Relaxed crystal structures

PdTiO2 (P-3m1), relaxed in r2SCAN+U:
{"group": "P-3m1", "cell": {"a": 2.944, "c": 14.154}, "sites": [["Pd", "2d", "1/3", "2/3", 0.0727], ["Ti", "2d", "1/3", "2/3", 0.6647], ["O", "2c", 0, 0, 0.2652], ["O", "2d", "1/3", "2/3", 0.4029]]}

PdTiO2 (R-3m), relaxed in r2SCAN+U:
{"group": "R-3m", "cell": {"a": 3.028, "c": 18.398}, "sites": [["Pd", "3a", 0, 0, 0], ["Ti", "3b", 0, 0, 0.5], ["O", "6c", 0, 0, 0.1133]]}

PdTiO2 (Pmma), relaxed in r2SCAN+U:
{"group": "Pmma", "cell": {"a": 3.74, "b": 3.821, "c": 28.042}, "sites": [["Ti", "2e", 0.25, 0, 0.0436], ["Ti", "2f", 0.25, 0.5, 0.1281], ["Ti", "2f", 0.75, 0.5, 0.2156], ["Ti", "2e", 0.75, 0, 0.2995], ["O", "2e", 0.75, 0, 0.0281], ["O", "2f", 0.25, 0.5, 0.0579], ["O", "2e", 0.25, 0, 0.1138], ["O", "2f", 0.75, 0.5, 0.1436], ["O", "2f", 0.25, 0.5, 0.1998], ["O", "2e", 0.75, 0, 0.2302], ["O", "2f", 0.75, 0.5, 0.285], ["O", "2e", 0.25, 0, 0.3151], ["Pd", "2e", 0.25, 0, 0.3887], ["Pd", "2f", 0.75, 0.5, 0.3912], ["Pd", "2e", 0.75, 0, 0.4627], ["Pd", "2f", 0.25, 0.5, 0.4641]]}

PdTiO2 (Pm), relaxed in r2SCAN+U:
{"group": "Pm", "cell": {"a": 4.631, "b": 2.932, "c": 28.999, "beta": 90.79}, "sites": [["Ti", "1a", 0, 0, 0], ["O", "1b", 0.7519, 0.5, 0.0255], ["O", "1b", 0.1305, 0.5, 0.9658], ["Ti", "1b", 0.4996, 0.5, 0.0771], ["O", "1a", 0.2728, 0, 0.047], ["O", "1a", 0.6889, 0, 0.107], ["Ti", "1a", 0.0067, 0, 0.1576], ["O", "1b", 0.1893, 0.5, 0.126], ["O", "1b", 0.8018, 0.5, 0.1875], ["Ti", "1b", 0.5107, 0.5, 0.2364], ["O", "1a", 0.3048, 0, 0.2054], ["O", "1a", 0.7046, 0, 0.2674], ["Ti", "1a", 0.0176, 0, 0.316], ["O", "1b", 0.2061, 0.5, 0.285], ["O", "1b", 0.8169, 0.5, 0.347], ["Ti", "1b", 0.5271, 0.5, 0.3948], ["O", "1a", 0.317, 0, 0.3649], ["O", "1a", 0.7152, 0, 0.4264], ["Ti", "1a", 0.034, 0, 0.4753], ["O", "1b", 0.218, 0.5, 0.4454], ["O", "1b", 0.812, 0.5, 0.5053], ["Ti", "1b", 0.5478, 0.5, 0.5524], ["O", "1a", 0.295, 0, 0.5269], ["O", "1a", 0.686, 0, 0.5864], ["Pd", "1a", 0.6986, 0, 0.6607], ["Pd", "1b", 0.2007, 0.5, 0.6617], ["Pd", "1a", 0.3461, 0, 0.7384], ["Pd", "1b", 0.8448, 0.5, 0.7378], ["Pd", "1b", 0.4917, 0.5, 0.8139], ["Pd", "1a", 0.9931, 0, 0.814], ["Pd", "1a", 0.6451, 0, 0.8903], ["Pd", "1b", 0.1462, 0.5, 0.8916]]}

PdTiO2 (Cmcm), relaxed in r2SCAN+U:
{"group": "Cmcm", "cell": {"a": 3.803, "b": 57.404, "c": 3.721}, "sites": [["Ti", "4c", 0, 0.0215, 0.25], ["Ti", "4c", 0.5, 0.0629, 0.25], ["Ti", "4c", 0.5, 0.106, 0.75], ["Ti", "4c", 0, 0.1476, 0.75], ["O", "4c", 0, 0.0137, 0.75], ["O", "4c", 0.5, 0.0286, 0.25], ["O", "4c", 0, 0.0559, 0.25], ["O", "4c", 0.5, 0.0708, 0.75], ["O", "4c", 0.5, 0.0982, 0.25], ["O", "4c", 0, 0.1138, 0.75], ["O", "4c", 0.5, 0.14, 0.75], ["O", "4c", 0, 0.1565, 0.25], ["Pd", "4c", 0.5, 0.181, 0.25], ["Pd", "4c", 0, 0.2136, 0.25], ["Pd", "4c", 0.5, 0.2147, 0.75], ["Pd", "4c", 0.5, 0.2492, 0.25]]}

PdTiO2 (Pmma), relaxed in r2SCAN+U:
{"group": "Pmma", "cell": {"a": 3.779, "b": 3.814, "c": 68.804}, "sites": [["Ti", "2e", 0.25, 0, 0.0175], ["Ti", "2f", 0.25, 0.5, 0.052], ["Ti", "2f", 0.75, 0.5, 0.087], ["Ti", "2e", 0.75, 0, 0.1215], ["Ti", "2e", 0.25, 0, 0.1565], ["Ti", "2f", 0.25, 0.5, 0.1911], ["Ti", "2f", 0.75, 0.5, 0.2261], ["Ti", "2e", 0.75, 0, 0.2606], ["Ti", "2e", 0.25, 0, 0.2957], ["Ti", "2f", 0.25, 0.5, 0.3299], ["O", "2e", 0.75, 0, 0.0115], ["O", "2f", 0.25, 0.5, 0.0233], ["O", "2e", 0.25, 0, 0.0462], ["O", "2f", 0.75, 0.5, 0.058], ["O", "2f", 0.25, 0.5, 0.081], ["O", "2e", 0.75, 0, 0.0928], ["O", "2f", 0.75, 0.5, 0.1157], ["O", "2e", 0.25, 0, 0.1276], ["O", "2e", 0.75, 0, 0.1505], ["O", "2f", 0.25, 0.5, 0.1624], ["O", "2e", 0.25, 0, 0.1853], ["O", "2f", 0.75, 0.5, 0.1971], ["O", "2f", 0.25, 0.5, 0.22], ["O", "2e", 0.75, 0, 0.2319], ["O", "2f", 0.75, 0.5, 0.2548], ["O", "2e", 0.25, 0, 0.2666], ["O", "2e", 0.75, 0, 0.2896], ["O", "2f", 0.25, 0.5, 0.3016], ["O", "2e", 0.25, 0, 0.3241], ["O", "2f", 0.75, 0.5, 0.3358], ["Pd", "2f", 0.75, 0.5, 0.3658], ["Pd", "2e", 0.25, 0, 0.3668], ["Pd", "2f", 0.25, 0.5, 0.3961], ["Pd", "2e", 0.75, 0, 0.3961], ["Pd", "2f", 0.75, 0.5, 0.426], ["Pd", "2e", 0.25, 0, 0.4256], ["Pd", "2f", 0.25, 0.5, 0.4555], ["Pd", "2e", 0.75, 0, 0.4554], ["Pd", "2f", 0.75, 0.5, 0.4851], ["Pd", "2e", 0.25, 0, 0.4852]]}

PdTiO2 (Pmm2), relaxed in r2SCAN+U:
{"group": "Pmm2", "cell": {"a": 3.756, "b": 3.819, "c": 28.121}, "sites": [["Ti", "1a", 0, 0, 0.0445], ["Ti", "1b", 0, 0.5, 0.1289], ["Ti", "1d", 0.5, 0.5, 0.2154], ["Ti", "1c", 0.5, 0, 0.2983], ["Ti", "1c", 0.5, 0, 0.958], ["Ti", "1d", 0.5, 0.5, 0.8736], ["Ti", "1b", 0, 0.5, 0.7871], ["Ti", "1a", 0, 0, 0.7005], ["O", "1c", 0.5, 0, 0.0272], ["O", "1b", 0, 0.5, 0.0565], ["O", "1a", 0, 0, 0.1127], ["O", "1d", 0.5, 0.5, 0.1417], ["O", "1b", 0, 0.5, 0.198], ["O", "1c", 0.5, 0, 0.2273], ["O", "1d", 0.5, 0.5, 0.2833], ["O", "1a", 0, 0, 0.3098], ["O", "1c", 0.5, 0, 0.3744], ["O", "1a", 0, 0, 0.9708], ["O", "1d", 0.5, 0.5, 0.9418], ["O", "1c", 0.5, 0, 0.8856], ["O", "1b", 0, 0.5, 0.8563], ["O", "1d", 0.5, 0.5, 0.7999], ["O", "1a", 0, 0, 0.7695], ["O", "1b", 0, 0.5, 0.7148], ["Pd", "1a", 0, 0, 0.4121], ["Pd", "1d", 0.5, 0.5, 0.4119], ["Pd", "1c", 0.5, 0, 0.4824], ["Pd", "1b", 0, 0.5, 0.4882], ["Pd", "1a", 0, 0, 0.5588], ["Pd", "1d", 0.5, 0.5, 0.5587], ["Pd", "1c", 0.5, 0, 0.6378], ["Pd", "1b", 0, 0.5, 0.6289]]}

PdTiO2 (I-4), relaxed in r2SCAN+U:
{"group": "I-4", "cell": {"a": 10.863, "c": 3.07}, "sites": [["Ti", "8g", 0.3347, 0.144, -0.0135], ["O", "8g", 0.1644, 0.2442, -0.011], ["O", "8g", 0.5205, 0.1565, -0.0022], ["Pd", "8g", 0.1417, 0, 0.2367]]}

PdTiO2 (Pmma), relaxed in r2SCAN+U+rVV10:
{"group": "Pmma", "cell": {"a": 3.739, "b": 3.812, "c": 27.824}, "sites": [["Ti", "2e", 0.25, 0, 0.0437], ["Ti", "2f", 0.25, 0.5, 0.1285], ["Ti", "2f", 0.75, 0.5, 0.2161], ["Ti", "2e", 0.75, 0, 0.3004], ["O", "2e", 0.75, 0, 0.0284], ["O", "2f", 0.25, 0.5, 0.0578], ["O", "2e", 0.25, 0, 0.1144], ["O", "2f", 0.75, 0.5, 0.1439], ["O", "2f", 0.25, 0.5, 0.2006], ["O", "2e", 0.75, 0, 0.2306], ["O", "2f", 0.75, 0.5, 0.2862], ["O", "2e", 0.25, 0, 0.3154], ["Pd", "2e", 0.25, 0, 0.3892], ["Pd", "2f", 0.75, 0.5, 0.3907], ["Pd", "2e", 0.75, 0, 0.4628], ["Pd", "2f", 0.25, 0.5, 0.4641]]}

PdTiO2 (Pm), relaxed in r2SCAN+U+rVV10:
{"group": "Pm", "cell": {"a": 4.576, "b": 2.936, "c": 28.523, "beta": 91.05}, "sites": [["Ti", "1a", 0, 0, 0], ["O", "1b", 0.75, 0.5, 0.0254], ["O", "1b", 0.1705, 0.5, 0.9701], ["Ti", "1b", 0.5015, 0.5, 0.0786], ["O", "1a", 0.2687, 0, 0.0504], ["O", "1a", 0.699, 0, 0.1089], ["Ti", "1a", 0.0102, 0, 0.1607], ["O", "1b", 0.2, 0.5, 0.13], ["O", "1b", 0.8028, 0.5, 0.191], ["Ti", "1b", 0.5175, 0.5, 0.2412], ["O", "1a", 0.3063, 0, 0.2106], ["O", "1a", 0.7153, 0, 0.2723], ["Ti", "1a", 0.0268, 0, 0.3226], ["O", "1b", 0.2175, 0.5, 0.2915], ["O", "1b", 0.8225, 0.5, 0.3532], ["Ti", "1b", 0.5379, 0.5, 0.4032], ["O", "1a", 0.3234, 0, 0.3727], ["O", "1a", 0.7347, 0, 0.4337], ["Ti", "1a", 0.048, 0, 0.4853], ["O", "1b", 0.2385, 0.5, 0.4549], ["O", "1b", 0.8212, 0.5, 0.5133], ["Ti", "1b", 0.5647, 0.5, 0.5639], ["O", "1a", 0.3085, 0, 0.5384], ["O", "1a", 0.7435, 0, 0.5934], ["Pd", "1a", 0.7928, 0, 0.6664], ["Pd", "1b", 0.2939, 0.5, 0.6639], ["Pd", "1a", 0.4339, 0, 0.7435], ["Pd", "1b", 0.9347, 0.5, 0.7433], ["Pd", "1b", 0.5779, 0.5, 0.8209], ["Pd", "1a", 1.0772, 0, 0.8199], ["Pd", "1a", 0.7298, 0, 0.8999], ["Pd", "1b", 0.2305, 0.5, 0.8976]]}

PdTiO2 (P21/m), relaxed in r2SCAN+U:
{"group": "P2_1/m", "cell": {"a": 3.818, "b": 3.763, "c": 41.596, "beta": 90.63}, "sites": [["Pd", "2e", 0.0033, 0.25, 0.0249], ["Pd", "2e", 0.0243, 0.25, 0.1225], ["Pd", "2e", 0.4749, 0.25, 0.8761], ["Pd", "2e", 0.4965, 0.25, 0.9758], ["Pd", "2e", 0.5118, 0.25, 0.0736], ["Pd", "2e", 0.9892, 0.25, 0.9262], ["Ti", "2e", 0.0243, 0.25, 0.7015], ["Ti", "2e", 0.462, 0.25, 0.1835], ["Ti", "2e", 0.4897, 0.25, 0.4138], ["Ti", "2e", 0.5174, 0.25, 0.6445], ["Ti", "2e", 0.9698, 0.25, 0.2401], ["Ti", "2e", 0.9965, 0.25, 0.4708], ["O", "2e", 0.0023, 0.25, 0.519], ["O", "2e", 0.0185, 0.25, 0.654], ["O", "2e", 0.0293, 0.25, 0.7496], ["O", "2e", 0.4681, 0.25, 0.2302], ["O", "2e", 0.4839, 0.25, 0.3657], ["O", "2e", 0.4953, 0.25, 0.4612], ["O", "2e", 0.5116, 0.25, 0.5963], ["O", "2e", 0.5231, 0.25, 0.6919], ["O", "2e", 0.5326, 0.25, 0.8267], ["O", "2e", 0.9645, 0.25, 0.1932], ["O", "2e", 0.9745, 0.25, 0.2883], ["O", "2e", 0.9908, 0.25, 0.4234]]}
